Relaxed structures from a DFT study of O at the coincidence interface of Ru(0001) with β-Si3N4(0001)

They can include metastable forms and reference structures, such as a clean host or a free molecule. Learned potentials proposed many of the starting structures, and made any amorphous part.

A slab (N96ORu150Si72), relaxed in r2SCAN with the first 67 atoms held:
319
Lattice="13.5215 0 0 -6.7608 11.71 0 0 0 35.77" pbc="T T F"
N 11.282 1.07 15.294
N 2.063 1.39 15.295
N 6.953 1.432 15.294
N 4.525 4.998 15.295
N 0.169 5.326 15.295
N 8.827 5.316 15.28
N -2.257 8.893 15.28
N 2.044 9.211 15.294
N 6.948 9.215 15.28
Si 5.221 1.648 15.429
Si -1.186 2.462 15.429
Si 9.543 3.704 15.356
Si -1.563 5.524 15.421
Si 5.563 6.399 15.421
Si 2.723 7.604 15.429
Si 5.194 9.401 15.356
Si -1.219 10.318 15.356
Si -4.003 11.5 15.421
N 4.496 0.027 15.486
N -2.228 3.9 15.486
N 4.488 7.787 15.486
N 9.013 0.001 16.692
Si 10.805 0.17 16.692
Si 7.971 1.469 16.692
N 8.974 2.833 16.679
N 2.252 3.904 16.69
Si 8.375 6.158 16.708
N -4.508 7.808 16.66
Si -2.761 8.08 16.708
Si 7.904 9.185 16.708
Si 1.502 10.075 16.692
N -0.181 10.261 16.679
N 4.724 10.329 16.679
Si 1.597 2.174 16.758
N -0.166 2.264 16.848
N 4.882 2.631 16.848
Si 4.079 4.202 16.758
Si 1.082 5.337 16.758
N 2.041 6.818 16.848
N -2.109 6.414 16.856
N 6.606 6.427 16.856
N -4.501 10.583 16.856
Ru -3.128 5.488 18.645
Ru 6.313 7.772 18.645
Ru -3.189 10.163 18.645
Ru 2.24 0.791 18.666
Ru -0.457 0.888 18.69
Ru 6.22 3.066 18.69
Ru 9.002 3.11 18.708
Ru 4.955 5.45 18.666
Ru 7.588 5.405 18.734
Ru -0.438 5.472 18.666
Ru -1.716 7.775 18.734
Ru 0.995 7.76 18.69
Ru -0.434 10.147 18.708
Ru -5.877 10.243 18.734
Ru 4.95 10.166 18.708
Ru 4.944 0.763 18.763
Ru 3.578 3.05 18.85
Ru -1.814 3.144 18.763
Ru 0.849 3.183 18.85
Ru 2.329 5.48 18.85
Ru -4.508 7.808 18.815
Ru 3.627 7.806 18.763
Ru 7.614 0.785 18.866
Ru 10.392 0.82 18.866
Ru 2.272 10.108 18.866
N 4.504 0.002 6.499
N -2.253 3.906 6.499
N 4.506 7.806 6.499
N 11.256 1.063 6.699
N 2.05 1.436 6.705
N 6.972 1.413 6.699
N 4.492 4.963 6.705
N 0.216 5.315 6.705
N 8.81 5.338 6.694
N -2.267 8.867 6.694
N 2.051 9.238 6.699
N 6.976 9.219 6.694
Si 2.809 0.046 6.944
Si 5.39 1.449 6.945
Si 12.079 2.415 6.945
Si 9.57 3.949 6.933
Si -1.367 5.352 6.944
Si 5.316 6.315 6.944
Si 2.81 7.849 6.945
Si 5.393 9.256 6.933
Si -1.444 10.22 6.933
Si 10.762 0.187 8.049
Si 7.977 1.423 8.049
Si 8.298 6.202 8.045
Si -2.76 7.992 8.045
Si 7.98 9.23 8.045
Si 1.539 10.103 8.049
N 9.013 0.001 8.076
Si 1.538 2.298 8.057
N 9.059 2.851 8.139
N 2.252 3.905 8.086
Si 4.001 4.089 8.057
Si 1.219 5.326 8.057
N -4.508 7.808 8.07
N 4.697 10.246 8.139
N -0.239 10.326 8.139
N 4.696 2.439 8.154
N -0.238 2.521 8.154
N -2.063 6.343 8.151
N 6.522 6.423 8.15
N 2.3 6.753 8.154
N -4.462 10.658 8.15
N 4.505 0.001 9.553
N 11.294 1.003 9.568
N 1.978 1.429 9.575
N 7.005 1.476 9.568
Si 5.248 1.623 9.623
Si -1.221 2.451 9.623
Si 9.491 3.737 9.606
N -2.255 3.905 9.553
N 4.533 4.905 9.575
N 8.739 5.332 9.562
N 0.246 5.38 9.575
Si -1.512 5.526 9.621
Si 5.539 6.354 9.62
Si 2.731 7.639 9.623
N 4.507 7.807 9.553
N -2.228 8.808 9.562
N 1.98 9.235 9.568
N 7.007 9.283 9.562
Si 5.249 9.43 9.606
Si -1.222 10.257 9.606
Si -4.031 11.544 9.621
N 9.013 0.001 11.018
Si 10.769 0.186 11.005
Si 7.976 1.429 11.005
Si 1.534 2.293 11.013
N -0.229 2.47 11.049
N 4.736 2.473 11.049
N 9.012 2.868 11.026
N 2.252 3.905 11.024
Si 4.007 4.088 11.013
Si 1.216 5.333 11.013
Si 8.294 6.198 10.998
N -2.024 6.376 11.046
N 6.531 6.372 11.046
N 2.251 6.771 11.049
N -4.508 7.808 11.004
Si -2.754 7.99 10.998
Si 7.979 9.236 10.998
Si 1.534 10.099 11.005
N -0.229 10.277 11.026
N 4.736 10.279 11.026
N -4.511 10.675 11.046
N 11.289 1.031 12.45
N 6.984 1.457 12.45
N 8.771 5.327 12.44
N -2.239 8.838 12.44
N 2.007 9.226 12.45
N 6.986 9.258 12.44
N 4.503 0.003 12.497
N 2.009 1.422 12.458
Si 5.223 1.619 12.5
Si -1.212 2.475 12.5
Si 9.512 3.72 12.467
N -2.252 3.906 12.497
N 4.524 4.935 12.458
N 0.224 5.357 12.458
Si -1.535 5.52 12.496
Si 5.545 6.377 12.496
Si 2.747 7.62 12.5
N 4.506 7.804 12.497
Si 5.224 9.419 12.467
Si -1.218 10.284 12.467
Si -4.014 11.527 12.496
N 9.013 0.001 13.916
Si 10.776 0.182 13.882
Si 7.975 1.437 13.882
Si 1.538 2.287 13.895
N -0.219 2.464 13.943
N 4.735 2.485 13.943
N 9.019 2.868 13.893
N 2.252 3.905 13.923
Si 4.011 4.094 13.895
Si 1.209 5.333 13.895
Si 8.296 6.196 13.872
N -2.031 6.381 13.939
N 6.539 6.376 13.939
N 2.241 6.765 13.943
N -4.508 7.808 13.895
Si -2.753 7.993 13.872
Si 7.975 9.235 13.872
Si 1.528 10.094 13.882
N -0.233 10.283 13.894
N 4.732 10.273 13.893
N -4.511 10.667 13.939
Ru 0.914 1.539 20.809
Ru 3.591 1.503 20.83
Ru 6.285 1.566 20.816
Ru 11.733 1.576 20.816
Ru -0.496 3.943 20.828
Ru 4.967 3.925 20.808
Ru 7.649 3.887 20.793
Ru 10.34 3.92 20.769
Ru 0.873 6.243 20.806
Ru 9.008 6.204 20.791
Ru 3.66 6.262 20.829
Ru -3.118 8.604 20.789
Ru -0.433 8.585 20.794
Ru 2.259 8.563 20.817
Ru 4.986 8.6 20.769
Ru 7.627 8.61 20.79
Ru -1.807 10.897 20.767
Ru 6.305 10.946 20.796
Ru 8.992 1.581 20.889
Ru 2.252 3.902 20.853
Ru -1.828 6.236 20.871
Ru 6.312 6.272 20.872
Ru -4.49 10.914 20.874
Ru 0.894 10.899 20.888
Ru 3.634 10.937 20.889
Ru 2.244 0.773 22.948
Ru 0.883 3.118 22.949
Ru -0.456 5.473 22.943
Ru 2.256 5.484 22.946
Ru 4.964 5.466 22.945
Ru 7.665 5.462 22.939
Ru 10.348 5.461 22.947
Ru -1.801 7.812 22.939
Ru 6.311 7.826 22.95
Ru -3.145 10.142 22.947
Ru 7.656 10.154 22.944
Ru -0.453 0.783 22.958
Ru 4.961 0.766 22.968
Ru 7.645 0.778 22.959
Ru 10.369 0.797 22.96
Ru 3.617 3.112 22.951
Ru 6.307 3.12 22.953
Ru 9.012 3.147 22.953
Ru 11.701 3.129 22.966
Ru -4.509 7.809 22.962
Ru 0.906 7.81 22.953
Ru 3.616 7.82 22.963
Ru -0.47 10.139 22.953
Ru 2.264 10.141 22.956
Ru 4.979 10.143 22.956
Ru 0.903 1.566 25.128
Ru 3.602 1.562 25.108
Ru 6.305 1.564 25.115
Ru 9.012 1.562 25.114
Ru 11.721 1.562 25.113
Ru -0.454 3.904 25.104
Ru 2.255 3.902 25.082
Ru 4.952 3.904 25.111
Ru 7.658 3.905 25.105
Ru 10.363 3.907 25.112
Ru -1.806 6.246 25.111
Ru 0.899 6.242 25.113
Ru 3.604 6.243 25.106
Ru 6.31 6.249 25.114
Ru 9.01 6.246 25.103
Ru -3.156 8.585 25.095
Ru -0.453 8.584 25.109
Ru 2.252 8.581 25.115
Ru 4.963 8.587 25.108
Ru 7.66 8.587 25.102
Ru -4.504 10.925 25.133
Ru -1.807 10.927 25.106
Ru 0.901 10.925 25.112
Ru 3.605 10.932 25.11
Ru 6.309 10.929 25.126
Ru 2.256 0.781 27.242
Ru 7.661 0.778 27.238
Ru 10.366 0.776 27.244
Ru 0.9 3.136 27.224
Ru 3.599 3.122 27.244
Ru 6.31 3.124 27.246
Ru 9.009 3.125 27.238
Ru -3.157 5.466 27.238
Ru -0.456 5.462 27.239
Ru 2.256 5.463 27.242
Ru 4.954 5.465 27.233
Ru 7.662 5.464 27.236
Ru -1.81 7.803 27.243
Ru 0.898 7.804 27.248
Ru 6.306 7.81 27.245
Ru -3.146 10.137 27.223
Ru -0.451 10.149 27.243
Ru 4.948 10.143 27.226
Ru 7.664 10.139 27.243
Ru 2.251 10.15 27.243
Ru 4.953 0.774 27.254
Ru 13.067 0.784 27.252
Ru -1.801 3.125 27.253
Ru -4.505 7.81 27.256
Ru 3.609 7.802 27.254
Ru 3.655 1.593 29.292
Ru 6.304 1.561 29.288
Ru 9.017 1.559 29.289
Ru 11.667 1.594 29.29
Ru -0.448 3.892 29.283
Ru 2.249 3.894 29.276
Ru 4.952 3.893 29.287
Ru 7.662 3.906 29.282
Ru 10.365 3.898 29.286
Ru -1.802 6.242 29.295
Ru 0.903 6.246 29.287
Ru 3.604 6.243 29.291
Ru 6.311 6.246 29.292
Ru 9.008 6.247 29.288
Ru 7.658 8.522 29.294
Ru -3.162 8.601 29.287
Ru -0.454 8.586 29.286
Ru 2.249 8.581 29.287
Ru 4.964 8.599 29.286
Ru -1.817 10.923 29.282
Ru 0.903 10.933 29.291
Ru 3.611 10.927 29.282
Ru 6.351 10.948 29.347
Ru 0.894 1.517 29.356
Ru -4.539 10.947 29.365
O -5.854 11.706 30.698

A slab (N96ORu150Si72), relaxed in r2SCAN with the first 67 atoms held:
319
Lattice="13.5215 0 0 -6.7608 11.71 0 0 0 35.77" pbc="T T F"
N 11.282 1.07 15.294
N 2.063 1.39 15.295
N 6.953 1.432 15.294
N 4.525 4.998 15.295
N 0.169 5.326 15.295
N 8.827 5.316 15.28
N -2.257 8.893 15.28
N 2.044 9.211 15.294
N 6.948 9.215 15.28
Si 5.221 1.648 15.429
Si -1.186 2.462 15.429
Si 9.543 3.704 15.356
Si -1.563 5.524 15.421
Si 5.563 6.399 15.421
Si 2.723 7.604 15.429
Si 5.194 9.401 15.356
Si -1.219 10.318 15.356
Si -4.003 11.5 15.421
N 4.496 0.027 15.486
N -2.228 3.9 15.486
N 4.488 7.787 15.486
N 9.013 0.001 16.692
Si 10.805 0.17 16.692
Si 7.971 1.469 16.692
N 8.974 2.833 16.679
N 2.252 3.904 16.69
Si 8.375 6.158 16.708
N -4.508 7.808 16.66
Si -2.761 8.08 16.708
Si 7.904 9.185 16.708
Si 1.502 10.075 16.692
N -0.181 10.261 16.679
N 4.724 10.329 16.679
Si 1.597 2.174 16.758
N -0.166 2.264 16.848
N 4.882 2.631 16.848
Si 4.079 4.202 16.758
Si 1.082 5.337 16.758
N 2.041 6.818 16.848
N -2.109 6.414 16.856
N 6.606 6.427 16.856
N -4.501 10.583 16.856
Ru -3.128 5.488 18.645
Ru 6.313 7.772 18.645
Ru -3.189 10.163 18.645
Ru 2.24 0.791 18.666
Ru -0.457 0.888 18.69
Ru 6.22 3.066 18.69
Ru 9.002 3.11 18.708
Ru 4.955 5.45 18.666
Ru 7.588 5.405 18.734
Ru -0.438 5.472 18.666
Ru -1.716 7.775 18.734
Ru 0.995 7.76 18.69
Ru -0.434 10.147 18.708
Ru -5.877 10.243 18.734
Ru 4.95 10.166 18.708
Ru 4.944 0.763 18.763
Ru 3.578 3.05 18.85
Ru -1.814 3.144 18.763
Ru 0.849 3.183 18.85
Ru 2.329 5.48 18.85
Ru -4.508 7.808 18.815
Ru 3.627 7.806 18.763
Ru 7.614 0.785 18.866
Ru 10.392 0.82 18.866
Ru 2.272 10.108 18.866
O 8.892 2.986 5.307
N -2.254 3.904 6.52
N 4.51 7.802 6.507
N -2.294 11.698 6.497
Si 9.412 3.76 6.572
N 11.309 1.032 6.721
N 6.925 1.289 6.748
N 2.037 1.438 6.712
N 4.478 4.972 6.718
N 8.859 5.339 6.745
N 0.192 5.365 6.731
N -2.275 8.868 6.707
N 2.056 9.23 6.71
N 6.974 9.218 6.705
Si 2.781 0.038 6.934
Si 5.35 1.438 6.935
Si 12.05 2.445 6.929
Si 5.329 6.311 6.937
Si 2.811 7.838 6.944
Si 5.389 9.256 6.933
Si -1.451 10.224 6.929
Si -1.402 5.315 6.95
Si 7.996 1.441 8.034
Si -2.756 7.983 8.05
Si 1.537 10.106 8.046
Si 10.764 0.186 8.054
Si 1.516 2.303 8.055
N 9.026 2.865 8.106
N 2.237 3.909 8.095
Si 3.986 4.088 8.057
Si 1.2 5.335 8.06
Si 8.318 6.194 8.061
N -4.509 7.815 8.097
Si 7.976 9.231 8.052
N -0.244 10.305 8.144
N 2.258 11.705 8.091
N 4.683 2.442 8.156
N -0.25 2.518 8.155
N -2.078 6.339 8.163
N 6.526 6.417 8.156
N 2.301 6.752 8.166
N 4.696 10.237 8.151
N -4.479 10.662 8.159
Si 9.48 3.731 9.527
N 4.503 -0.001 9.562
N 11.296 1 9.58
N 1.974 1.431 9.58
N 7.003 1.47 9.575
Si 5.257 1.621 9.611
Si -1.228 2.456 9.615
N 11.265 3.901 9.573
N 4.528 4.903 9.582
N 8.743 5.338 9.576
N 0.237 5.383 9.591
Si -1.527 5.516 9.62
Si 5.538 6.347 9.617
Si 2.73 7.639 9.623
N 4.507 7.803 9.572
N -2.23 8.808 9.573
N 1.979 9.234 9.577
N 7.003 9.28 9.574
Si 5.246 9.425 9.608
Si -1.224 10.254 9.603
Si -4.032 11.548 9.617
N 9.011 0.004 11.036
Si 10.766 0.186 11.002
Si 7.98 1.445 10.991
Si 1.527 2.293 11.008
N 9.015 2.877 11.008
N 2.25 3.904 11.041
Si 4.006 4.082 11.009
Si 1.212 5.334 11.012
Si 8.294 6.193 10.995
N 9.011 7.809 11.022
Si -2.755 7.986 10.997
Si 7.979 9.237 10.998
Si 1.532 10.102 11.001
N -0.232 10.274 11.033
N 4.732 10.277 11.036
N -0.231 2.469 11.055
N 4.735 2.47 11.052
N -2.028 6.375 11.058
N 6.529 6.37 11.053
N 2.25 6.771 11.059
N -4.512 10.678 11.052
Si 9.512 3.718 12.443
N 8.771 5.327 12.447
N -2.24 8.839 12.447
N 6.985 9.259 12.447
N 4.503 0.003 12.512
N 11.289 1.03 12.457
N 2.008 1.422 12.463
N 6.986 1.462 12.453
Si 5.227 1.619 12.493
Si -1.214 2.477 12.495
N -2.251 3.906 12.515
N 4.523 4.933 12.463
N 0.223 5.357 12.467
Si -1.538 5.518 12.494
Si 5.544 6.375 12.493
Si 2.746 7.621 12.498
N 4.505 7.803 12.515
N 2.006 9.227 12.456
Si 5.222 9.418 12.466
Si -1.219 10.284 12.463
Si -4.013 11.528 12.493
N 9.012 0.002 13.934
Si 10.775 0.18 13.875
Si 7.978 1.444 13.871
Si 1.534 2.288 13.887
N 9.021 2.871 13.895
N 2.252 3.904 13.941
Si 4.012 4.09 13.888
Si 1.211 5.334 13.888
Si 8.294 6.195 13.865
N 6.537 6.375 13.948
N -4.509 7.808 13.911
Si -2.754 7.99 13.866
Si 7.978 9.236 13.866
Si 1.525 10.096 13.875
N -0.234 10.283 13.902
N 4.731 10.272 13.903
N -4.511 10.668 13.948
N -0.22 2.464 13.952
N 4.736 2.483 13.95
N -2.031 6.381 13.95
N 2.241 6.766 13.953
Ru 0.914 1.538 20.807
Ru 3.59 1.502 20.829
Ru 6.285 1.565 20.815
Ru 11.734 1.576 20.816
Ru -0.495 3.942 20.828
Ru 4.968 3.925 20.807
Ru 7.649 3.887 20.797
Ru 10.339 3.919 20.77
Ru 0.873 6.241 20.806
Ru 9.009 6.202 20.791
Ru 3.66 6.26 20.828
Ru -3.118 8.603 20.791
Ru -0.434 8.584 20.797
Ru 2.259 8.562 20.817
Ru 4.985 8.6 20.77
Ru 7.626 8.609 20.791
Ru -1.806 10.895 20.768
Ru 6.304 10.945 20.795
Ru 8.99 1.58 20.888
Ru 2.252 3.901 20.856
Ru -1.829 6.234 20.87
Ru 6.312 6.271 20.871
Ru -4.489 10.911 20.869
Ru 0.894 10.897 20.888
Ru 3.635 10.937 20.889
Ru 2.248 0.773 22.944
Ru 0.883 3.117 22.949
Ru 3.618 3.11 22.948
Ru -0.456 5.471 22.944
Ru 2.256 5.483 22.947
Ru 4.964 5.465 22.944
Ru 7.664 5.461 22.939
Ru 10.348 5.459 22.947
Ru -1.802 7.81 22.94
Ru 6.312 7.824 22.947
Ru -3.144 10.139 22.947
Ru 7.657 10.149 22.94
Ru 4.962 0.764 22.965
Ru 7.645 0.776 22.958
Ru 10.369 0.796 22.958
Ru 13.065 0.784 22.955
Ru 6.306 3.117 22.954
Ru 9.012 3.144 22.954
Ru 11.701 3.128 22.965
Ru 0.906 7.808 22.954
Ru 3.616 7.818 22.965
Ru 9.013 7.806 22.959
Ru -0.471 10.137 22.954
Ru 2.265 10.14 22.957
Ru 4.976 10.14 22.954
Ru 0.903 1.561 25.111
Ru 3.601 1.559 25.11
Ru 6.306 1.562 25.115
Ru 9.012 1.56 25.114
Ru 11.722 1.559 25.116
Ru -0.45 3.903 25.11
Ru 2.252 3.901 25.088
Ru 4.954 3.903 25.111
Ru 7.659 3.903 25.107
Ru 10.361 3.905 25.112
Ru -1.807 6.243 25.116
Ru 0.899 6.239 25.112
Ru 3.606 6.24 25.11
Ru 6.31 6.245 25.115
Ru 9.01 6.242 25.103
Ru -3.155 8.583 25.102
Ru -0.453 8.582 25.107
Ru 2.251 8.579 25.115
Ru 4.961 8.587 25.113
Ru 7.662 8.587 25.103
Ru -4.507 10.923 25.117
Ru -1.806 10.921 25.113
Ru 0.901 10.924 25.116
Ru 3.605 10.927 25.116
Ru 6.312 10.927 25.109
Ru -0.449 0.777 27.248
Ru 2.252 0.777 27.237
Ru 7.661 0.776 27.241
Ru 10.365 0.776 27.241
Ru 0.9 3.119 27.241
Ru 3.604 3.118 27.241
Ru 6.307 3.12 27.248
Ru 9.011 3.12 27.241
Ru -0.452 5.46 27.237
Ru 2.253 5.461 27.24
Ru 4.956 5.46 27.236
Ru 7.662 5.462 27.24
Ru 10.363 5.463 27.242
Ru -1.806 7.803 27.24
Ru 0.898 7.8 27.249
Ru 6.311 7.804 27.243
Ru -3.157 10.141 27.243
Ru -0.452 10.142 27.241
Ru 2.252 10.144 27.242
Ru 4.958 10.146 27.242
Ru 7.661 10.142 27.24
Ru 4.955 0.775 27.25
Ru 11.717 3.12 27.251
Ru 3.606 7.802 27.251
Ru 9.013 7.802 27.253
Ru 0.899 1.561 29.289
Ru 3.605 1.555 29.288
Ru 6.309 1.559 29.288
Ru 9.012 1.556 29.289
Ru 11.719 1.556 29.288
Ru -0.453 3.898 29.288
Ru 2.253 3.899 29.281
Ru 4.953 3.896 29.288
Ru 7.662 3.899 29.287
Ru 10.364 3.901 29.288
Ru -1.804 6.24 29.294
Ru 0.903 6.24 29.288
Ru 3.605 6.241 29.288
Ru 6.307 6.24 29.293
Ru 9.012 6.241 29.29
Ru -3.156 8.582 29.291
Ru -0.454 8.583 29.288
Ru 2.25 8.58 29.288
Ru 4.96 8.584 29.289
Ru 7.661 8.582 29.29
Ru -4.509 10.926 29.294
Ru -1.806 10.922 29.288
Ru 0.901 10.925 29.289
Ru 3.603 10.926 29.289
Ru 6.31 10.923 29.288

A slab (N96ORu150Si72), relaxed in r2SCAN with the first 67 atoms held:
319
Lattice="13.5215 0 0 -6.7608 11.71 0 0 0 35.77" pbc="T T F"
N 11.282 1.07 15.294
N 2.063 1.39 15.295
N 6.953 1.432 15.294
N 4.525 4.998 15.295
N 0.169 5.326 15.295
N 8.827 5.316 15.28
N -2.257 8.893 15.28
N 2.044 9.211 15.294
N 6.948 9.215 15.28
Si 5.221 1.648 15.429
Si -1.186 2.462 15.429
Si 9.543 3.704 15.356
Si -1.563 5.524 15.421
Si 5.563 6.399 15.421
Si 2.723 7.604 15.429
Si 5.194 9.401 15.356
Si -1.219 10.318 15.356
Si -4.003 11.5 15.421
N 4.496 0.027 15.486
N -2.228 3.9 15.486
N 4.488 7.787 15.486
N 9.013 0.001 16.692
Si 10.805 0.17 16.692
Si 7.971 1.469 16.692
N 8.974 2.833 16.679
N 2.252 3.904 16.69
Si 8.375 6.158 16.708
N -4.508 7.808 16.66
Si -2.761 8.08 16.708
Si 7.904 9.185 16.708
Si 1.502 10.075 16.692
N -0.181 10.261 16.679
N 4.724 10.329 16.679
Si 1.597 2.174 16.758
N -0.166 2.264 16.848
N 4.882 2.631 16.848
Si 4.079 4.202 16.758
Si 1.082 5.337 16.758
N 2.041 6.818 16.848
N -2.109 6.414 16.856
N 6.606 6.427 16.856
N -4.501 10.583 16.856
Ru -3.128 5.488 18.645
Ru 6.313 7.772 18.645
Ru -3.189 10.163 18.645
Ru 2.24 0.791 18.666
Ru -0.457 0.888 18.69
Ru 6.22 3.066 18.69
Ru 9.002 3.11 18.708
Ru 4.955 5.45 18.666
Ru 7.588 5.405 18.734
Ru -0.438 5.472 18.666
Ru -1.716 7.775 18.734
Ru 0.995 7.76 18.69
Ru -0.434 10.147 18.708
Ru -5.877 10.243 18.734
Ru 4.95 10.166 18.708
Ru 4.944 0.763 18.763
Ru 3.578 3.05 18.85
Ru -1.814 3.144 18.763
Ru 0.849 3.183 18.85
Ru 2.329 5.48 18.85
Ru -4.508 7.808 18.815
Ru 3.627 7.806 18.763
Ru 7.614 0.785 18.866
Ru 10.392 0.82 18.866
Ru 2.272 10.108 18.866
O 0.072 11.453 6.006
N 4.363 0.001 6.513
N -2.239 3.909 6.494
N 4.531 7.809 6.499
N 11.276 1.075 6.7
N 1.991 1.444 6.707
N 4.518 4.984 6.709
N 0.232 5.3 6.698
N 8.835 5.336 6.686
N -2.026 8.997 6.714
N 2.077 9.219 6.736
N 6.997 9.223 6.685
N 6.781 1.017 6.753
Si -1.146 10.39 6.799
Si 2.716 0.031 6.949
Si 5.149 1.424 6.932
Si 12.101 2.428 6.943
Si 9.583 3.94 6.914
Si -1.352 5.372 6.929
Si 5.354 6.333 6.943
Si 5.414 9.26 6.927
Si 2.836 7.832 6.959
Si 10.802 0.183 8.045
Si 8.354 6.237 8.026
N -4.439 7.841 8.012
Si -2.66 8.096 7.976
Si 7.997 9.223 8.044
Si 7.997 1.312 8.097
Si 1.53 2.31 8.067
N 8.979 2.823 8.083
N 2.265 3.909 8.088
Si 4.003 4.136 8.065
Si 1.222 5.328 8.059
N -2.04 6.378 8.122
N 6.562 6.441 8.147
Si 1.544 10.072 8.086
N 4.729 10.25 8.139
N 2.295 11.68 8.065
N -0.238 2.54 8.169
N 4.766 2.502 8.155
N 2.321 6.737 8.168
N -4.5 10.666 8.177
N -0.179 10.348 8.261
N 11.239 3.907 9.518
N 8.748 5.342 9.546
N 4.524 7.805 9.549
N 4.51 0.019 9.556
N 11.297 1.007 9.567
N 1.991 1.441 9.578
N 7.013 1.465 9.562
Si 5.257 1.618 9.629
Si -1.229 2.464 9.623
Si 9.462 3.734 9.579
N 4.546 4.923 9.579
N 0.241 5.377 9.573
Si -1.523 5.543 9.594
Si 5.566 6.364 9.616
Si 2.75 7.631 9.634
N -2.221 8.829 9.565
N 2.013 9.224 9.599
N 7.016 9.259 9.561
Si 5.264 9.426 9.606
Si -1.206 10.258 9.615
Si -4.023 11.548 9.627
N 9.017 -0.001 11.014
Si 10.775 0.182 11.003
Si 7.983 1.425 11.012
Si 1.536 2.3 11.014
N -0.231 2.48 11.047
N 4.751 2.483 11.045
N 9.002 2.872 11.011
N 2.257 3.91 11.022
Si 4.013 4.098 11.013
Si 1.214 5.335 11.012
Si 8.304 6.201 10.992
N -2.024 6.377 11.034
N 6.543 6.371 11.048
N -4.503 7.808 10.993
Si -2.749 7.996 10.981
Si 7.986 9.234 10.996
Si 1.53 10.091 11.018
N 4.749 10.281 11.023
N -4.51 10.679 11.05
N 2.259 6.765 11.056
N -0.227 10.28 11.057
N 11.289 1.032 12.447
N 6.985 1.459 12.448
N 8.774 5.328 12.435
N -2.241 8.837 12.438
N 6.991 9.257 12.439
N 4.502 0.006 12.502
N 2.008 1.426 12.458
Si 5.222 1.619 12.501
Si -1.212 2.477 12.499
Si 9.514 3.723 12.458
N -2.252 3.907 12.485
N 4.529 4.938 12.459
N 0.224 5.359 12.456
Si -1.536 5.524 12.486
Si 5.551 6.378 12.495
Si 2.751 7.619 12.505
N 4.511 7.805 12.495
N 2.012 9.224 12.461
Si 5.23 9.42 12.466
Si -1.219 10.281 12.476
Si -4.014 11.528 12.499
N 9.013 0.002 13.915
Si 10.777 0.182 13.881
Si 7.977 1.438 13.882
Si 1.538 2.289 13.895
N -0.22 2.466 13.942
N 4.737 2.486 13.942
N 9.02 2.869 13.887
N 2.253 3.906 13.921
Si 4.011 4.096 13.894
Si 1.208 5.334 13.894
Si 8.298 6.195 13.87
N -2.031 6.379 13.935
N 6.541 6.375 13.94
N 2.243 6.763 13.945
N -4.508 7.807 13.893
Si -2.753 7.992 13.869
Si 7.977 9.234 13.872
Si 1.526 10.094 13.886
N -0.233 10.284 13.902
N 4.735 10.274 13.892
N -4.512 10.668 13.941
Ru 0.914 1.539 20.808
Ru 3.59 1.502 20.829
Ru 6.286 1.565 20.815
Ru 11.733 1.576 20.816
Ru -0.495 3.942 20.829
Ru 4.968 3.925 20.808
Ru 7.649 3.887 20.795
Ru 10.34 3.92 20.769
Ru 0.873 6.242 20.806
Ru 9.008 6.202 20.791
Ru 3.66 6.261 20.828
Ru -3.118 8.603 20.791
Ru -0.434 8.584 20.795
Ru 2.259 8.563 20.817
Ru 4.985 8.6 20.769
Ru 7.627 8.61 20.791
Ru -1.807 10.896 20.768
Ru 6.304 10.945 20.794
Ru 8.99 1.58 20.888
Ru 2.252 3.902 20.854
Ru -1.828 6.235 20.871
Ru 6.312 6.271 20.871
Ru -4.489 10.912 20.87
Ru 0.894 10.898 20.888
Ru 3.634 10.937 20.889
Ru 2.248 0.774 22.945
Ru 0.883 3.118 22.949
Ru 3.617 3.111 22.949
Ru -0.456 5.472 22.945
Ru 2.256 5.483 22.948
Ru 4.963 5.466 22.944
Ru 7.664 5.462 22.94
Ru 10.348 5.46 22.947
Ru -1.802 7.812 22.941
Ru 6.311 7.825 22.948
Ru -3.144 10.14 22.947
Ru 7.656 10.15 22.941
Ru 4.962 0.765 22.965
Ru 7.645 0.777 22.958
Ru 10.369 0.797 22.959
Ru 13.065 0.785 22.955
Ru 6.306 3.118 22.954
Ru 9.012 3.145 22.954
Ru 11.701 3.128 22.965
Ru -4.509 7.807 22.96
Ru 0.906 7.809 22.953
Ru 3.616 7.819 22.965
Ru -0.471 10.138 22.955
Ru 2.265 10.141 22.958
Ru 4.976 10.141 22.955
Ru 0.903 1.562 25.111
Ru 3.601 1.56 25.11
Ru 6.306 1.563 25.115
Ru 9.011 1.561 25.114
Ru 11.721 1.561 25.116
Ru -0.451 3.904 25.11
Ru 2.252 3.902 25.088
Ru 4.954 3.904 25.111
Ru 7.658 3.905 25.107
Ru 10.361 3.906 25.112
Ru -1.807 6.245 25.116
Ru 0.899 6.241 25.112
Ru 3.605 6.241 25.11
Ru 6.31 6.247 25.115
Ru 9.01 6.243 25.104
Ru -3.155 8.585 25.103
Ru -0.453 8.584 25.107
Ru 2.25 8.58 25.115
Ru 4.96 8.588 25.113
Ru 7.661 8.588 25.103
Ru -4.507 10.925 25.117
Ru -1.806 10.923 25.113
Ru 0.901 10.926 25.116
Ru 3.605 10.929 25.116
Ru 6.311 10.929 25.11
Ru -0.449 0.779 27.249
Ru 2.252 0.779 27.238
Ru 7.661 0.778 27.241
Ru 10.364 0.778 27.241
Ru 0.899 3.121 27.242
Ru 3.604 3.119 27.241
Ru 6.307 3.122 27.249
Ru 9.011 3.122 27.241
Ru -0.453 5.462 27.237
Ru 2.252 5.462 27.241
Ru 4.956 5.462 27.237
Ru 7.662 5.464 27.24
Ru 10.362 5.465 27.242
Ru -1.807 7.805 27.241
Ru 0.898 7.802 27.249
Ru 6.311 7.805 27.243
Ru -3.157 10.143 27.243
Ru -0.452 10.144 27.242
Ru 2.252 10.146 27.242
Ru 4.958 10.148 27.242
Ru 7.661 10.144 27.241
Ru 4.955 0.777 27.251
Ru 11.716 3.122 27.252
Ru 3.606 7.804 27.252
Ru 9.013 7.804 27.254
Ru 0.899 1.562 29.289
Ru 3.604 1.557 29.288
Ru 6.309 1.561 29.288
Ru 9.012 1.558 29.289
Ru 11.718 1.557 29.288
Ru -0.453 3.9 29.289
Ru 2.253 3.9 29.281
Ru 4.953 3.898 29.288
Ru 7.662 3.901 29.288
Ru 10.363 3.903 29.288
Ru -1.804 6.242 29.294
Ru 0.903 6.241 29.289
Ru 3.604 6.243 29.289
Ru 6.307 6.242 29.294
Ru 9.012 6.242 29.29
Ru -3.156 8.584 29.291
Ru -0.454 8.585 29.288
Ru 2.25 8.582 29.288
Ru 4.959 8.586 29.289
Ru 7.66 8.584 29.29
Ru -4.509 10.928 29.294
Ru -1.806 10.924 29.288
Ru 0.901 10.927 29.289
Ru 3.603 10.928 29.289
Ru 6.31 10.924 29.288
